Relaxed surfaces of Ge5Si3 (P-43m)

Miller indices refer to the conventional cell with roughly a = 5.6 Å. A slab's termination, or an adsorbate's site, needn't be the most stable one. Unless it was free, the lattice is the bulk crystal's, which may come from another functional.

A (100) slab (15 Ge and 9 Si atoms), relaxed in r2SCAN with the first 8 atoms held:
24
Lattice="5.5759 0 0 0 5.5759 0 0 0 29.2177" pbc="T T F"
Ge 1.41 1.41 12.526
Ge 4.166 4.166 12.526
Si 2.788 0 13.904
Si 0 2.788 13.904
Ge 4.166 1.41 15.282
Ge 1.41 4.166 15.282
Ge 0 0 16.692
Si 2.788 2.788 16.692
Ge 3.807 3.807 6.718
Ge 2.061 2.061 7.473
Si 5.509 2.861 8.271
Si 2.861 5.509 8.271
Ge 4.235 1.382 9.692
Ge 1.382 4.235 9.692
Si 2.792 2.792 11.073
Ge 5.571 5.571 11.164
Ge 1.41 1.41 18.044
Ge 4.167 4.167 18.159
Si 2.737 0.067 19.495
Si 0.067 2.737 19.495
Ge 4.229 1.329 20.91
Ge 1.329 4.229 20.91
Si 3.488 3.488 21.62
Ge 5.116 5.116 22.472

A (100) slab (30 Ge and 18 Si atoms), relaxed in r2SCAN:
48
Lattice="5.5759 0 0 0 11.1518 0 0 0 30.6277" pbc="T T F"
Ge 4.852 10.905 6.808
Si 3.347 9.146 7.725
Ge 4.353 6.992 8.061
Ge 1.174 9.962 8.313
Ge 3.962 1.544 8.468
Ge 2.157 3.5 8.684
Si 2.919 5.645 9.557
Si 0.09 2.719 9.728
Si 0.01 8.35 9.672
Si 2.701 0.011 9.822
Ge 4.239 4.186 11.048
Ge 1.439 6.937 11.014
Ge 4.177 9.701 11.101
Ge 1.361 1.353 11.265
Si 2.821 2.801 12.504
Ge 0.041 5.598 12.5
Si 2.776 8.324 12.488
Ge 5.498 11.105 12.6
Ge 1.427 4.168 13.921
Ge 4.181 6.98 13.911
Ge 1.402 9.705 13.937
Ge 4.136 1.414 13.969
Si 0.014 2.776 15.305
Si 2.818 5.567 15.302
Si 5.562 8.352 15.323
Si 2.758 11.143 15.326
Ge 1.395 1.404 16.716
Ge 4.174 4.129 16.69
Ge 1.44 6.99 16.659
Ge 4.149 9.744 16.706
Ge 0.078 5.529 18.027
Ge 5.535 0.022 18.127
Si 2.8 2.748 18.14
Si 2.755 8.377 18.124
Ge 4.215 6.929 19.363
Ge 1.399 4.125 19.526
Ge 4.137 1.362 19.614
Ge 1.337 9.762 19.58
Si 2.875 5.587 20.806
Si 5.486 8.295 20.9
Si 5.566 2.774 20.956
Si 2.657 0.069 21.071
Ge 3.419 9.076 21.943
Ge 1.614 7.12 22.16
Ge 4.402 4.386 22.315
Ge 1.223 1.416 22.567
Si 2.229 3.57 22.902
Ge 0.723 5.329 23.82

A (111) slab (20 Ge and 12 Si atoms), relaxed in r2SCAN with the first 16 atoms held:
32
Lattice="7.8855 0 0 3.9428 6.8291 0 0 0 24.3718" pbc="T T F"
Ge 3.943 2.276 10.206
Ge 7.886 2.302 10.169
Ge 5.937 5.678 10.169
Ge 9.834 5.678 10.169
Ge 0 0 10.983
Si 3.943 0 10.983
Si 1.971 3.415 10.983
Si 5.914 3.415 10.983
Ge 0 0 13.425
Ge 3.943 0.026 13.388
Ge 1.994 3.401 13.388
Ge 5.891 3.401 13.388
Si 1.971 1.138 14.203
Si 5.914 1.138 14.203
Si 3.943 4.553 14.203
Ge 7.886 4.553 14.203
Ge 7.886 4.553 6.504
Ge 1.9 1.097 7.236
Ge 5.985 1.097 7.236
Ge 3.943 4.635 7.236
Ge 3.943 2.276 7.684
Si 7.886 2.43 7.729
Si 6.048 5.614 7.729
Si 9.723 5.614 7.729
Ge 2.091 1.207 16.64
Ge 5.794 1.207 16.64
Ge 3.943 4.414 16.64
Ge 7.886 4.553 16.723
Si 7.886 2.221 17.091
Si 5.866 5.718 17.091
Si 9.905 5.718 17.091
Ge 3.943 2.276 17.947

A (210) slab (25 Ge and 15 Si atoms), relaxed in r2SCAN with the first 14 atoms held:
40
Lattice="5.5759 0 0 0 12.4681 0 0 0 26.3395" pbc="T T F"
Si 2.788 0 11.292
Si 0 6.234 11.292
Ge 1.41 1.863 11.937
Ge 4.166 8.083 11.909
Si 2.788 3.74 12.539
Ge 0 9.974 12.539
Ge 1.41 5.618 13.141
Ge 4.166 11.866 13.17
Si 0 1.247 13.786
Si 2.788 7.481 13.786
Ge 4.166 3.096 14.402
Ge 1.41 9.344 14.431
Ge 0 4.987 15.033
Si 2.788 11.221 15.033
Ge 1.835 11.375 6.995
Ge 1.452 3.241 7.742
Si 2.44 1.007 8.038
Ge 3.784 9.66 8.053
Ge 4.503 7.235 8.164
Si 2.898 5.231 8.73
Si 0.083 11.141 8.722
Ge 4.332 0.602 9.422
Ge 1.215 6.887 9.352
Ge 0.163 2.582 9.912
Si 2.716 8.688 10.043
Ge 4.161 4.417 10.653
Ge 1.396 10.605 10.66
Ge 4.161 6.891 15.638
Ge 1.389 0.587 15.678
Si 5.507 8.775 16.285
Si 2.93 2.404 16.375
Ge 1.615 4.367 16.931
Ge 3.961 10.533 16.986
Si 2.896 6.337 17.598
Ge 0.153 12.173 17.697
Si 1.715 10.125 18.055
Si 5.242 4.071 18.245
Ge 1.015 7.806 18.279
Ge 4.185 1.874 18.505
Ge 4.653 6.155 19.331

A (211) slab (25 Ge and 15 Si atoms), relaxed in r2SCAN with the first 16 atoms held:
40
Lattice="7.8855 0 0 0 9.6577 0 0 0 24.1436" pbc="T T F"
Si 1.971 6.438 10.365
Si 5.914 6.438 10.365
Ge 1.949 8.844 10.351
Ge 5.937 8.844 10.351
Si 0 0 11.503
Ge 3.943 0 11.503
Ge 0 2.405 11.529
Ge 3.943 2.442 11.503
Si 1.971 3.219 12.641
Si 5.914 3.219 12.641
Ge 1.994 5.624 12.628
Ge 5.891 5.624 12.628
Ge 0 6.438 13.779
Si 3.943 6.438 13.779
Ge 3.943 8.844 13.805
Ge 0 8.881 13.779
Ge 0.079 9.016 6.577
Ge 3.236 6.313 6.863
Si 0.934 7.012 7.475
Ge 3.832 8.577 7.481
Ge 2.04 2.536 7.657
Si 6.014 9.504 8.009
Si 1.891 0.148 8.083
Ge 5.874 2.192 8.538
Ge 0.144 3.186 9.114
Si 3.811 3.198 9.195
Ge 3.929 5.627 9.224
Ge 7.87 5.651 9.214
Ge 2.069 2.399 14.942
Ge 5.812 2.395 14.949
Si 1.977 9.619 14.95
Si 5.906 9.613 14.954
Si 7.88 3.401 15.561
Ge 3.941 5.365 16.027
Ge 7.88 5.724 16.194
Ge 3.934 2.945 16.51
Si 2.132 6.801 16.592
Si 5.746 6.802 16.601
Ge 2.627 8.989 17.236
Ge 5.264 8.993 17.247

A (310) slab (60 Ge and 36 Si atoms), relaxed in r2SCAN:
96
Lattice="11.1518 0 0 0 17.6325 0 0 0 24.4998" pbc="T T F"
Ge 4.626 16.963 6.843
Ge 4.643 8.185 6.968
Ge 1.318 15.13 7.523
Ge 6.583 15.317 7.512
Ge 0.557 2.144 7.606
Ge 1.189 6.29 7.577
Ge 6.522 6.469 7.588
Si 2.026 4.101 7.846
Si 0.619 11.069 7.789
Si 2.099 12.901 7.85
Ge 5.128 1.3 8.111
Si 5.193 10.076 8.216
Si 2.864 7.769 8.619
Si 2.924 16.651 8.649
Ge 4.169 3.491 8.712
Ge 4.231 12.227 8.681
Ge 10.179 3.329 9.039
Si 7.902 7.655 9.048
Ge 10.172 12.193 9.031
Si 7.893 16.528 9.029
Ge 1.534 0.823 9.541
Si 5.605 5.296 9.529
Si 0.038 5.388 9.546
Ge 1.58 9.629 9.506
Ge 5.648 14.114 9.516
Ge 0.039 14.298 9.522
Ge 7.024 0.986 9.614
Ge 7.112 9.803 9.551
Si 2.81 2.606 10.54
Si 8.416 2.701 10.519
Ge 4.138 6.952 10.464
Ge 9.738 7.069 10.459
Si 2.823 11.431 10.52
Si 8.439 11.522 10.524
Ge 4.182 15.825 10.5
Ge 9.703 15.972 10.488
Si 0.053 0.04 11.304
Ge 6.989 4.465 11.335
Ge 0.062 8.845 11.295
Ge 5.588 8.759 11.305
Ge 1.4 4.407 11.353
Ge 1.4 13.215 11.352
Ge 7 13.253 11.388
Si 5.61 17.581 11.353
Ge 4.253 1.728 12.245
Ge 9.823 1.76 12.238
Si 8.374 6.201 12.237
Si 2.804 14.956 12.244
Si 2.798 6.142 12.263
Ge 4.247 10.583 12.262
Ge 9.829 10.614 12.255
Si 8.38 15.019 12.256
Ge 6.976 7.936 13.147
Si 0.034 12.395 13.147
Ge 1.424 16.722 13.112
Ge 6.976 16.76 13.148
Ge 5.638 3.497 13.204
Ge 0.012 3.584 13.195
Ge 1.413 7.878 13.165
Si 5.629 12.303 13.196
Si 2.863 0.821 13.976
Si 8.399 0.912 13.98
Ge 4.162 5.274 14.041
Ge 9.714 5.391 14.036
Si 2.84 9.641 13.981
Si 8.386 9.737 13.96
Ge 4.128 14.003 14.012
Ge 9.758 14.151 14
Ge 1.537 2.54 14.949
Ge 1.448 11.357 14.886
Ge 7.156 2.714 14.994
Si 0.029 7.046 14.97
Si 5.614 6.955 14.954
Ge 7.11 11.52 14.959
Ge 5.615 15.678 14.978
Ge 0.072 15.862 14.984
Ge 4.596 0.15 15.469
Si 2.326 4.687 15.452
Ge 4.603 9.014 15.46
Si 2.317 13.447 15.471
Ge 9.807 0.116 15.819
Ge 9.745 8.852 15.788
Si 8.44 4.574 15.881
Si 8.5 13.324 15.851
Si 10.768 2.267 16.284
Ge 10.704 11.043 16.389
Si 7.675 17.074 16.65
Si 6.195 1.273 16.711
Si 7.602 8.242 16.653
Ge 0.947 5.873 16.912
Ge 6.765 6.052 16.923
Ge 6.133 10.199 16.893
Ge 1.007 14.658 16.988
Ge 6.894 14.845 16.976
Ge 10.219 4.157 17.532
Ge 10.202 13.013 17.656
